Relaxed structures from a DFT study of one V atom on free-standing monolayer 1H-WSe2 with one Se vacancy in the upper face

They can include metastable forms and reference structures, such as a clean host or a free molecule. Learned potentials proposed many of the starting structures, and made any amorphous part.

A slab (Se53VW27, net moment 3 μB), relaxed in r2SCAN+rVV10:
81
Lattice="14.8463 8.5715 0 -14.8463 8.5715 0 0 0 17" pbc="T T F"
Se -0.003 0.022 6.699
Se -1.644 2.926 6.841
Se 11.513 8.579 6.837
Se -1.681 14.288 6.837
Se 1.691 14.291 6.84
Se -4.946 2.88 6.919
Se 1.651 2.89 6.869
Se 4.946 2.879 6.931
Se -9.869 5.728 6.911
Se -6.587 5.738 6.938
Se -3.299 5.747 6.929
Se 3.3 5.734 6.938
Se 6.587 5.734 6.942
Se 9.867 5.72 6.906
Se 0.005 5.768 6.911
Se -11.538 8.591 6.869
Se -8.251 8.597 6.938
Se -4.95 8.599 6.949
Se -1.652 8.607 6.937
Se 1.655 8.605 6.938
Se 4.951 8.592 6.949
Se 8.248 8.597 6.934
Se -6.607 11.444 6.942
Se 3.307 11.448 6.929
Se 6.608 11.444 6.937
Se -3.298 11.451 6.934
Se 0 11.455 6.918
W -1.594 0.938 8.421
W -0.005 15.329 8.42
W 1.557 0.923 8.479
W 0.004 3.831 8.534
W -11.547 6.696 8.533
W 11.549 6.692 8.523
W -6.587 3.828 8.599
W -3.281 3.817 8.566
W 3.281 3.809 8.583
W 6.59 3.828 8.606
W -8.246 6.688 8.596
W -4.941 6.688 8.608
W -1.645 6.693 8.592
W 1.649 6.693 8.596
W 4.943 6.685 8.612
W 8.25 6.688 8.595
W -9.927 9.544 8.583
W -6.606 9.545 8.612
W 6.607 9.545 8.609
W 9.932 9.542 8.572
W -3.297 9.556 8.609
W 0.001 9.56 8.599
W 3.301 9.555 8.608
W -4.95 12.407 8.594
W -1.636 12.437 8.572
W 1.644 12.428 8.566
W 4.954 12.407 8.592
Se -1.588 2.793 10.179
Se 1.583 2.79 10.206
Se -4.918 2.868 10.246
Se 0.001 5.712 10.239
Se -9.92 5.752 10.239
Se 9.924 5.753 10.236
Se -11.659 8.583 10.206
Se 11.673 8.577 10.195
Se 0.004 11.485 10.246
Se -1.602 14.427 10.195
Se 1.604 14.406 10.178
Se 4.924 2.867 10.259
Se -6.596 5.734 10.267
Se -3.28 5.711 10.254
Se 3.282 5.711 10.262
Se 6.601 5.736 10.27
V 14.7 8.509 10.301
Se -8.28 8.593 10.262
Se -4.947 8.596 10.274
Se -1.643 8.598 10.266
Se 1.647 8.599 10.267
Se 4.95 8.596 10.274
Se 8.285 8.596 10.256
Se -6.598 11.456 10.27
Se -3.279 11.484 10.256
Se 3.285 11.482 10.254
Se 6.604 11.456 10.267

A slab (Se53VW27, net moment 1 μB), relaxed in r2SCAN+rVV10:
81
Lattice="14.8463 8.5715 0 -14.8463 8.5715 0 0 0 17" pbc="T T F"
V -1.725 1.005 6.033
Se -14.732 8.516 7.299
Se -1.617 2.918 7.542
Se 1.709 2.912 7.504
Se 11.519 8.528 7.543
Se -1.659 14.222 7.504
Se -4.949 2.867 7.597
Se -9.899 5.725 7.603
Se -6.597 5.722 7.634
Se -3.299 5.724 7.617
Se 3.327 5.742 7.617
Se 6.607 5.724 7.627
Se 0.025 5.763 7.583
Se -11.535 8.61 7.564
Se -8.243 8.575 7.621
Se -4.949 8.567 7.639
Se -1.645 8.574 7.627
Se 1.669 8.591 7.629
Se 4.961 8.588 7.639
Se 8.248 8.581 7.617
Se -9.87 11.443 7.607
Se -6.597 11.416 7.629
Se -3.301 11.406 7.617
Se 0.01 11.412 7.607
Se 3.307 11.437 7.621
Se 6.601 11.438 7.634
Se -4.97 14.254 7.583
Se 1.63 14.271 7.564
W -1.416 0.827 9.146
W 1.522 1.026 9.11
W -0.119 15.328 9.111
W -3.287 3.785 9.249
W 0.07 3.821 9.204
W -11.584 6.698 9.221
W 9.933 9.54 9.249
W -3.266 15.187 9.204
W -6.581 3.809 9.287
W 3.307 3.81 9.253
W 6.607 3.816 9.29
W -8.262 6.675 9.287
W -4.938 6.661 9.299
W -1.633 6.656 9.276
W 1.664 6.677 9.279
W 4.964 6.679 9.298
W 8.274 6.672 9.276
W -9.906 9.543 9.262
W -6.603 9.518 9.302
W -3.294 9.519 9.298
W 0.007 9.528 9.29
W 3.311 9.546 9.302
W 6.617 9.532 9.299
W -4.942 12.378 9.279
W -1.638 12.389 9.253
W 1.638 12.394 9.262
W 4.943 12.404 9.287
Se -1.534 2.725 10.825
Se -11.701 8.621 10.837
Se 11.727 8.551 10.825
Se 1.538 14.409 10.837
Se -4.904 2.841 10.938
Se 1.614 2.793 10.891
Se 4.938 2.858 10.94
Se -3.269 5.671 10.94
Se 0.02 5.681 10.923
Se 3.303 5.7 10.944
Se -9.955 5.757 10.929
Se 8.309 8.581 10.941
Se -3.277 11.447 10.944
Se 0.002 11.452 10.94
Se -4.901 14.3 10.923
Se -1.604 14.363 10.891
Se -6.603 5.714 10.954
Se 6.624 5.725 10.953
Se -8.285 8.577 10.955
Se -4.945 8.566 10.967
Se -1.638 8.559 10.954
Se 1.659 8.576 10.957
Se 4.964 8.586 10.967
Se -6.589 11.433 10.957
Se 6.605 11.448 10.954
Se 3.284 11.472 10.955

A slab (Se53VW27, net moment 1 μB), relaxed in r2SCAN+rVV10:
81
Lattice="14.8463 8.5715 0 -14.8463 8.5715 0 0 0 17" pbc="T T F"
V 1.712 1.01 6.033
Se 14.718 8.522 7.298
Se -1.722 2.919 7.503
Se 1.603 2.923 7.542
Se -11.532 8.534 7.542
Se 1.646 14.23 7.505
Se 4.936 2.873 7.597
Se -6.619 5.73 7.628
Se -3.34 5.748 7.617
Se 3.286 5.731 7.617
Se 6.584 5.729 7.634
Se 9.886 5.731 7.603
Se -0.038 5.77 7.583
Se -8.26 8.587 7.617
Se -4.974 8.595 7.639
Se -1.682 8.598 7.63
Se 1.632 8.581 7.628
Se 4.935 8.574 7.639
Se 8.229 8.581 7.621
Se 11.521 8.616 7.563
Se -6.614 11.444 7.634
Se -3.321 11.443 7.621
Se -0.023 11.419 7.607
Se 3.288 11.412 7.618
Se 6.584 11.423 7.629
Se 9.856 11.449 7.607
Se -1.643 14.278 7.564
Se 4.958 14.26 7.583
W 1.403 0.829 9.145
W -1.536 1.031 9.109
W 0.105 15.336 9.111
W -0.084 3.827 9.204
W 3.274 3.792 9.249
W 11.571 6.705 9.221
W -9.945 9.546 9.249
W 3.254 15.193 9.205
W -6.62 3.822 9.29
W -3.32 3.816 9.253
W 6.568 3.816 9.287
W -8.287 6.678 9.277
W -4.976 6.686 9.298
W -1.677 6.683 9.28
W 1.62 6.663 9.276
W 4.925 6.667 9.299
W 8.249 6.681 9.287
W -6.63 9.539 9.299
W -0.02 9.535 9.291
W 3.281 9.526 9.298
W 6.59 9.524 9.302
W 9.893 9.549 9.261
W -3.324 9.552 9.302
W -4.956 12.41 9.288
W -1.651 12.4 9.262
W 1.625 12.396 9.254
W 4.929 12.385 9.28
Se 1.52 2.73 10.823
Se -11.74 8.557 10.825
Se 11.688 8.628 10.836
Se -1.551 14.416 10.837
Se -1.628 2.799 10.89
Se 4.891 2.848 10.938
Se -4.951 2.864 10.94
Se -3.315 5.707 10.944
Se -0.033 5.687 10.923
Se 3.255 5.678 10.941
Se 9.942 5.764 10.929
Se -8.321 8.587 10.941
Se -0.016 11.459 10.941
Se 3.264 11.454 10.944
Se 4.889 14.306 10.924
Se 1.591 14.37 10.89
Se -6.636 5.731 10.954
Se 6.59 5.72 10.955
Se -4.977 8.592 10.967
Se -1.672 8.583 10.957
Se 1.625 8.565 10.954
Se 4.932 8.572 10.967
Se 8.272 8.583 10.955
Se 6.576 11.439 10.957
Se -6.618 11.454 10.955
Se -3.298 11.479 10.955

A slab (Se53VW27, net moment 3 μB), relaxed in r2SCAN+rVV10:
81
Lattice="14.8463 8.5715 0 -14.8463 8.5715 0 0 0 17" pbc="T T F"
Se -14.846 8.57 6.699
Se 1.642 2.903 6.84
Se -11.516 8.555 6.836
Se -1.694 14.268 6.84
Se 1.679 14.265 6.836
Se -4.948 2.856 6.93
Se -1.653 2.867 6.869
Se 4.944 2.856 6.918
Se -9.869 5.697 6.906
Se -6.589 5.711 6.941
Se -3.302 5.711 6.937
Se -0.008 5.745 6.91
Se 3.297 5.723 6.928
Se 6.585 5.715 6.938
Se 9.867 5.705 6.91
Se -8.25 8.573 6.934
Se -4.954 8.569 6.948
Se -1.658 8.582 6.938
Se 1.65 8.584 6.937
Se 4.948 8.576 6.948
Se 8.249 8.574 6.937
Se 11.537 8.568 6.869
Se -6.61 11.421 6.937
Se -3.309 11.425 6.928
Se -0.002 11.432 6.918
Se 3.296 11.428 6.934
Se 6.605 11.421 6.941
W -13.254 9.486 8.42
W 0.003 15.305 8.42
W -1.559 0.899 8.48
W -0.007 3.808 8.533
W -11.551 6.668 8.522
W 11.545 6.672 8.533
W -6.592 3.805 8.606
W -3.284 3.786 8.583
W 3.279 3.793 8.565
W 6.585 3.805 8.598
W -8.252 6.665 8.594
W -4.945 6.661 8.611
W -1.651 6.67 8.596
W 1.643 6.67 8.592
W 4.939 6.665 8.607
W 8.244 6.665 8.596
W -9.935 9.519 8.571
W -6.609 9.522 8.609
W -3.304 9.532 8.607
W -0.004 9.536 8.598
W 3.295 9.533 8.609
W 6.604 9.522 8.611
W 9.925 9.521 8.583
W -4.956 12.384 8.592
W -1.646 12.405 8.565
W 1.634 12.414 8.571
W 4.948 12.384 8.594
Se -1.585 2.767 10.206
Se 1.586 2.771 10.178
Se 4.916 2.845 10.245
Se -9.926 5.73 10.236
Se -0.003 5.689 10.239
Se 9.917 5.728 10.239
Se -11.675 8.554 10.195
Se 11.657 8.559 10.206
Se -0.006 11.462 10.245
Se -1.607 14.383 10.178
Se 1.6 14.404 10.195
Se -4.926 2.843 10.259
Se -6.603 5.713 10.27
Se -3.284 5.688 10.262
Se 3.278 5.688 10.253
Se 6.594 5.711 10.266
V -14.7 8.485 10.301
Se -8.288 8.573 10.256
Se -4.953 8.573 10.274
Se -1.65 8.576 10.266
Se 1.641 8.574 10.266
Se 4.945 8.573 10.274
Se 8.278 8.57 10.262
Se -6.606 11.433 10.266
Se 6.596 11.432 10.27
Se -3.288 11.459 10.253
Se 3.277 11.461 10.256

A slab (Se53VW27, net moment 3 μB), relaxed in r2SCAN+rVV10:
81
Lattice="14.8463 8.5715 0 -14.8463 8.5715 0 0 0 17" pbc="T T F"
Se 11.38 8.504 6.689
Se 14.766 8.552 6.669
Se -1.833 14.185 6.664
Se 1.613 3.093 6.778
Se -9.706 5.615 6.822
Se 9.758 5.656 6.811
Se -0.008 5.974 6.791
Se -11.39 8.468 6.839
Se -1.564 2.836 6.908
Se 4.894 2.84 6.876
Se -4.892 2.858 6.889
Se -6.504 5.687 6.922
Se -3.243 5.717 6.909
Se 6.521 5.715 6.875
Se 3.271 5.813 6.895
Se -8.194 8.522 6.905
Se -4.93 8.548 6.9
Se 4.926 8.628 6.905
Se 8.194 8.571 6.872
Se -1.65 8.661 6.907
Se 1.664 8.701 6.914
Se -6.654 11.389 6.875
Se -3.351 11.402 6.862
Se 6.654 11.411 6.918
Se 0.022 11.507 6.888
Se 3.311 11.508 6.923
Se 1.67 14.398 6.926
V 0.404 1.783 8.393
W 11.432 6.616 8.432
W 13.008 9.212 8.38
W -0.401 15.213 8.365
W -3.233 3.788 8.548
W 6.545 3.799 8.538
W 3.296 3.878 8.528
W 0.052 4.205 8.506
W 8.19 6.652 8.519
W -13.189 8.154 8.507
W 9.899 9.484 8.514
W -5.006 12.367 8.515
W -1.706 12.415 8.503
W -6.527 3.778 8.58
W -11.193 6.547 8.553
W -8.169 6.607 8.583
W -4.877 6.659 8.585
W 4.918 6.721 8.561
W -1.625 6.756 8.571
W 1.619 6.793 8.565
W -9.835 9.517 8.557
W -6.578 9.497 8.562
W -3.319 9.55 8.565
W 6.597 9.519 8.573
W -0.004 9.627 8.574
W 3.313 9.615 8.591
W 5.02 12.384 8.589
W 1.647 12.485 8.56
Se -1.462 2.643 10.036
Se 1.618 2.929 10.148
Se 1.523 14.596 10.089
Se -4.856 2.805 10.215
Se 4.904 2.864 10.205
Se -3.221 5.682 10.236
Se 6.559 5.711 10.202
Se 9.829 5.693 10.165
Se 3.271 5.772 10.211
Se -8.201 8.549 10.231
Se 8.256 8.545 10.202
Se 11.517 8.457 10.192
Se -4.929 8.571 10.246
Se -1.655 8.662 10.239
Se 1.65 8.686 10.246
Se -6.635 11.426 10.2
Se 6.662 11.4 10.25
Se -3.337 11.467 10.196
Se 3.289 11.534 10.247
Se -0.023 11.555 10.211
Se -1.789 14.322 10.185
Se -9.74 5.641 10.336
Se -6.503 5.682 10.25
Se 0.003 5.897 10.312
Se -11.44 8.532 10.25
Se 4.941 8.607 10.251

A slab (Se53VW27, net moment 3 μB), relaxed in r2SCAN+rVV10:
81
Lattice="14.8463 8.5715 0 -14.8463 8.5715 0 0 0 17" pbc="T T F"
Se 1.801 3.464 6.411
Se -1.57 2.813 6.942
Se -0.045 6.01 6.924
Se -0.091 16.936 6.879
Se 11.488 8.516 6.99
Se -9.866 11.394 7.034
Se -1.697 14.179 7.044
Se -4.931 2.847 7.077
Se -6.603 5.709 7.123
Se -3.298 5.739 7.068
Se 6.605 5.732 7.111
Se 3.369 5.891 7.051
Se -8.283 8.548 7.12
Se -4.969 8.574 7.114
Se 4.977 8.622 7.136
Se 8.25 8.573 7.121
Se -1.682 8.659 7.116
Se 1.673 8.674 7.118
Se -6.609 11.415 7.113
Se -3.334 11.416 7.118
Se -0.004 11.431 7.142
Se 6.616 11.423 7.135
Se 1.686 14.193 7.112
Se -4.969 14.26 7.105
Se 4.966 14.255 7.12
Se 3.318 11.436 7.158
Se -11.706 8.57 7.265
V 0.719 1.933 7.711
W -0.01 4.153 8.54
W 3.325 3.881 8.57
W 13.196 9.333 8.588
W -3.239 3.792 8.688
W -1.653 6.729 8.738
W 1.627 6.729 8.712
W 9.952 9.509 8.745
W -3.278 15.224 8.727
W -0.031 15.153 8.692
W -6.562 3.794 8.775
W 6.571 3.805 8.752
W -8.262 6.65 8.799
W -4.936 6.663 8.764
W 4.969 6.712 8.784
W 8.257 6.666 8.78
W -9.912 9.542 8.776
W -6.622 9.508 8.78
W -3.337 9.54 8.796
W -0.009 9.547 8.799
W 3.329 9.548 8.817
W 6.627 9.529 8.808
W -1.683 12.35 8.79
W -4.967 12.37 8.785
W 1.646 12.36 8.822
W 4.98 12.375 8.818
W 3.348 15.148 8.823
W -13.47 8.711 9.09
Se 1.537 2.711 9.937
Se -1.495 2.777 10.194
Se -4.849 2.853 10.395
Se 4.851 2.895 10.365
Se -6.569 5.702 10.438
Se -3.261 5.668 10.386
Se 3.265 5.68 10.351
Se 6.6 5.704 10.438
Se 0.003 5.776 10.426
Se -8.273 8.578 10.448
Se 1.657 8.575 10.444
Se 8.311 8.572 10.443
Se 11.664 8.553 10.396
Se -6.64 11.426 10.436
Se -4.926 14.293 10.427
Se -1.641 14.304 10.423
Se -4.972 8.552 10.45
Se -1.675 8.585 10.45
Se 4.975 8.577 10.483
Se -3.335 11.43 10.472
Se -0.025 11.425 10.48
Se 3.314 11.437 10.493
Se 6.655 11.425 10.471
Se 4.987 14.249 10.504
Se 1.606 14.314 10.463
Se -11.501 8.502 10.589

A slab (Se53VW27, net moment 3 μB), relaxed in r2SCAN+rVV10:
81
Lattice="14.8463 8.5715 0 -14.8463 8.5715 0 0 0 17" pbc="T T F"
Se 1.678 3.075 6.721
Se -11.473 8.552 6.825
Se -1.76 14.203 6.754
Se 1.709 14.229 6.821
Se -1.62 2.857 6.908
Se 4.986 2.9 6.868
Se -9.882 5.717 6.927
Se -6.595 5.72 6.948
Se -3.295 5.711 6.934
Se 9.885 5.723 6.906
Se 0.002 5.782 6.9
Se 3.346 5.819 6.871
Se 6.623 5.755 6.903
Se -8.237 8.585 6.915
Se -4.955 8.552 6.923
Se -1.652 8.574 6.91
Se 1.676 8.609 6.908
Se 4.986 8.625 6.926
Se 8.279 8.605 6.932
Se 11.595 8.585 6.911
Se -6.592 11.426 6.9
Se -3.335 11.381 6.879
Se 0.008 11.41 6.895
Se 3.315 11.438 6.932
Se 6.618 11.454 6.949
Se -4.923 2.865 6.955
Se -14.712 8.571 7.092
V 1.936 1.301 8.303
W -0.07 14.97 8.422
W 0.028 3.857 8.526
W 3.341 3.908 8.507
W -9.903 9.571 8.539
W -1.688 12.339 8.527
W -3.272 15.223 8.542
W -1.619 0.967 8.611
W -6.581 3.822 8.617
W -3.255 3.81 8.6
W 6.618 3.837 8.557
W -8.26 6.688 8.6
W -4.941 6.668 8.606
W -1.644 6.686 8.585
W 1.68 6.706 8.562
W 4.978 6.716 8.575
W 8.261 6.69 8.581
W -6.594 9.531 8.584
W -3.308 9.513 8.578
W 0.005 9.525 8.572
W 3.318 9.545 8.595
W 9.942 9.519 8.6
W 6.628 9.55 8.608
W -4.946 12.373 8.561
W 1.642 12.394 8.571
W 4.952 12.405 8.608
W 3.282 15.221 8.561
W -14.233 8.434 9.629
Se 1.697 2.9 10.147
Se 4.947 2.909 10.198
Se 0.031 5.735 10.221
Se 6.617 5.733 10.238
Se 3.328 5.756 10.227
Se -11.647 8.616 10.186
Se -8.279 8.614 10.24
Se -1.644 8.582 10.248
Se 1.658 8.589 10.247
Se -6.596 11.447 10.236
Se -3.309 11.418 10.233
Se -0.024 11.43 10.217
Se -1.665 14.236 10.201
Se -4.926 14.288 10.219
Se -1.553 2.849 10.257
Se -4.908 2.857 10.266
Se -9.918 5.748 10.262
Se -6.601 5.735 10.272
Se -3.274 5.715 10.265
Se 11.636 8.538 10.258
Se -4.951 8.577 10.259
Se 4.972 8.598 10.263
Se 8.287 8.58 10.266
Se 3.285 11.453 10.259
Se 6.608 11.451 10.279
Se 1.603 14.34 10.268

A slab (Se53VW27, net moment 1 μB), relaxed in r2SCAN+rVV10:
81
Lattice="14.8463 8.5715 0 -14.8463 8.5715 0 0 0 17" pbc="T T F"
V 0.001 15.138 6.034
Se -0.002 0.117 7.297
Se -11.48 8.585 7.503
Se 11.476 8.585 7.503
Se -1.711 14.274 7.541
Se 1.709 14.273 7.541
Se -1.683 2.837 7.563
Se 1.679 2.839 7.562
Se -9.853 5.702 7.582
Se -6.582 5.712 7.629
Se -3.298 5.708 7.62
Se -0.002 5.698 7.602
Se 3.295 5.707 7.62
Se 6.578 5.711 7.628
Se 9.849 5.701 7.582
Se -8.221 8.572 7.616
Se -4.939 8.564 7.638
Se -1.651 8.559 7.633
Se 1.647 8.558 7.633
Se 4.935 8.564 7.638
Se 8.217 8.572 7.617
Se -9.881 11.436 7.606
Se -6.596 11.421 7.627
Se -3.301 11.414 7.616
Se -0.002 11.413 7.596
Se 3.298 11.413 7.616
Se 6.593 11.421 7.627
Se 9.878 11.436 7.606
W -13.209 9.368 9.108
W 13.204 9.366 9.109
W -0.001 15.495 9.145
W -0.001 3.752 9.22
W -11.513 6.712 9.203
W 11.509 6.712 9.203
W -1.628 12.394 9.248
W 1.625 12.393 9.248
W -3.304 3.783 9.261
W 3.301 3.783 9.26
W -1.643 6.64 9.287
W 1.639 6.64 9.286
W -8.242 6.664 9.278
W -4.934 6.656 9.301
W 4.931 6.656 9.301
W 8.239 6.664 9.279
W -9.904 9.52 9.252
W -6.591 9.52 9.297
W -3.293 9.526 9.298
W -0.002 9.529 9.286
W 3.289 9.525 9.298
W 6.587 9.52 9.297
W 9.9 9.521 9.253
W -8.248 12.375 9.289
W -4.941 12.391 9.275
W 4.938 12.391 9.275
W 8.245 12.375 9.289
Se -1.608 2.689 10.835
Se 1.605 2.689 10.835
Se -1.587 14.443 10.824
Se 1.583 14.442 10.823
Se -0.002 5.633 10.928
Se -9.927 5.738 10.922
Se 9.924 5.738 10.923
Se -11.632 8.563 10.888
Se -8.269 8.571 10.943
Se 8.266 8.571 10.943
Se 11.627 8.563 10.889
Se -9.913 11.409 10.939
Se 9.909 11.409 10.94
Se -3.271 11.467 10.94
Se -0.002 11.465 10.937
Se 3.267 11.466 10.94
Se -6.6 5.71 10.956
Se -3.279 5.67 10.954
Se 3.275 5.669 10.954
Se 6.597 5.71 10.956
Se -4.939 8.568 10.966
Se -1.64 8.557 10.954
Se 1.637 8.557 10.954
Se 4.936 8.567 10.966
Se -6.587 11.435 10.953
Se 6.583 11.435 10.953

A slab (Se53VW27, net moment 3 μB), relaxed in r2SCAN+rVV10:
81
Lattice="14.8463 8.5715 0 -14.8463 8.5715 0 0 0 17" pbc="T T F"
Se 1.654 3.203 6.616
Se 0.023 0.149 6.702
Se -1.895 14.1 6.662
Se -1.677 2.892 6.849
Se 5.067 14.187 6.846
Se 4.932 2.867 6.882
Se -3.328 5.703 6.917
Se 6.575 5.722 6.906
Se 9.816 5.681 6.896
Se -0.044 5.84 6.86
Se 3.324 5.837 6.874
Se -8.294 8.539 6.935
Se -5.016 8.52 6.928
Se -11.585 8.552 6.897
Se -1.705 8.578 6.905
Se 1.651 8.618 6.908
Se 4.971 8.611 6.93
Se 8.272 8.562 6.93
Se 11.597 8.569 6.888
Se -3.415 11.327 6.877
Se -6.657 11.389 6.917
Se -0.045 11.382 6.898
Se 3.298 11.432 6.944
Se 9.903 11.402 6.939
Se 1.644 14.235 6.898
Se -6.589 5.676 6.955
Se 6.626 11.394 6.957
W 1.605 1.486 8.333
V -0.461 14.696 8.415
W -1.516 0.981 8.462
W 0.001 3.909 8.473
W 3.283 3.912 8.501
W 1.638 6.714 8.55
W -1.769 12.264 8.532
W -3.316 15.179 8.506
W 1.347 16.203 8.505
W -3.279 3.796 8.579
W 6.553 3.812 8.568
W -8.256 6.622 8.615
W -4.955 6.636 8.609
W -1.688 6.69 8.569
W 4.954 6.707 8.581
W 8.218 6.651 8.582
W -9.952 9.541 8.557
W -6.654 9.488 8.597
W -3.374 9.478 8.584
W -0.038 9.511 8.572
W 3.305 9.536 8.599
W 6.631 9.501 8.614
W 9.951 9.487 8.584
W -5.001 12.339 8.566
W 1.592 12.337 8.582
W 8.269 12.347 8.621
W 4.977 12.365 8.621
W 3.565 15.025 8.597
Se -11.771 8.615 10.142
Se -1.545 2.816 10.177
Se 4.876 2.878 10.208
Se 1.609 3.02 10.22
Se -0.021 5.755 10.203
Se 3.288 5.764 10.218
Se 11.735 8.538 10.156
Se -1.692 8.566 10.246
Se 1.629 8.582 10.241
Se -6.655 11.416 10.241
Se -3.385 11.366 10.248
Se -0.077 11.397 10.231
Se -4.967 14.269 10.212
Se 1.529 14.325 10.205
Se -6.583 5.686 10.283
Se -3.284 5.685 10.26
Se 6.575 5.707 10.25
Se -5.004 8.539 10.271
Se 8.304 8.539 10.264
Se -8.336 8.57 10.252
Se 4.956 8.582 10.272
Se 3.263 11.436 10.264
Se 6.626 11.386 10.287
Se 9.949 11.383 10.26
Se -1.787 14.164 10.266
Se 5.039 14.209 10.384

A slab (Se53VW27, net moment 3 μB), relaxed in r2SCAN+rVV10:
81
Lattice="14.8463 8.5715 0 -14.8463 8.5715 0 0 0 17" pbc="T T F"
Se -1.625 13.663 6.227
Se 14.82 8.579 7.091
Se 11.545 8.55 7.212
Se -1.664 2.846 7.281
Se 1.674 2.845 7.288
Se -9.839 5.713 7.345
Se -3.296 5.701 7.338
Se 0.003 5.707 7.326
Se 9.786 5.748 7.345
Se -11.498 8.579 7.332
Se -4.958 8.563 7.344
Se -1.648 8.568 7.323
Se 1.669 8.565 7.339
Se -3.392 11.397 7.266
Se 0.101 11.394 7.265
Se 9.887 11.419 7.349
Se 4.948 2.865 7.361
Se -6.578 5.718 7.359
Se 3.291 5.716 7.354
Se 6.548 5.72 7.373
Se -8.242 8.578 7.36
Se 4.949 8.574 7.373
Se 8.219 8.566 7.39
Se -6.638 11.433 7.361
Se 3.339 11.443 7.35
Se 6.606 11.429 7.371
Se 1.687 14.361 7.397
V -1.542 15.281 7.775
W -1.642 12.396 8.762
W -13.249 9.462 8.916
W 13.25 9.475 8.869
W -6.588 3.817 9.026
W -3.285 3.78 8.994
W 0.006 3.76 8.955
W 3.285 3.802 9.009
W 6.57 3.821 9.04
W -11.443 6.668 9.03
W -8.218 6.672 9.031
W -4.925 6.665 9.018
W -1.647 6.658 8.993
W 1.638 6.661 9.008
W 4.913 6.667 9.044
W -9.894 9.538 9.025
W -6.598 9.52 9.02
W -3.301 9.541 8.981
W 0.008 9.536 8.978
W 3.3 9.534 9.02
W 6.589 9.535 9.046
W 9.922 9.52 9.018
W -4.966 12.412 8.985
W 1.67 12.393 8.985
W 4.971 12.402 9.035
W 8.168 6.654 9.064
W 11.228 6.834 9.083
W 0.451 15.647 9.149
Se -1.576 14.485 10.202
Se -1.59 2.745 10.604
Se 1.603 2.756 10.626
Se -0.01 5.667 10.645
Se -1.645 8.588 10.644
Se -3.223 11.519 10.562
Se -0.064 11.508 10.563
Se -4.932 2.853 10.677
Se 4.922 2.86 10.698
Se -9.836 5.722 10.718
Se -6.563 5.724 10.693
Se -3.268 5.688 10.669
Se 3.252 5.697 10.693
Se 6.532 5.708 10.731
Se -11.615 8.586 10.659
Se -8.245 8.583 10.696
Se -4.92 8.59 10.674
Se 1.626 8.583 10.667
Se 4.926 8.582 10.705
Se 8.253 8.588 10.701
Se 11.625 8.653 10.713
Se -6.588 11.43 10.671
Se 3.291 11.443 10.678
Se 6.61 11.442 10.704
Se 9.801 5.666 10.773
Se 1.752 14.291 10.767
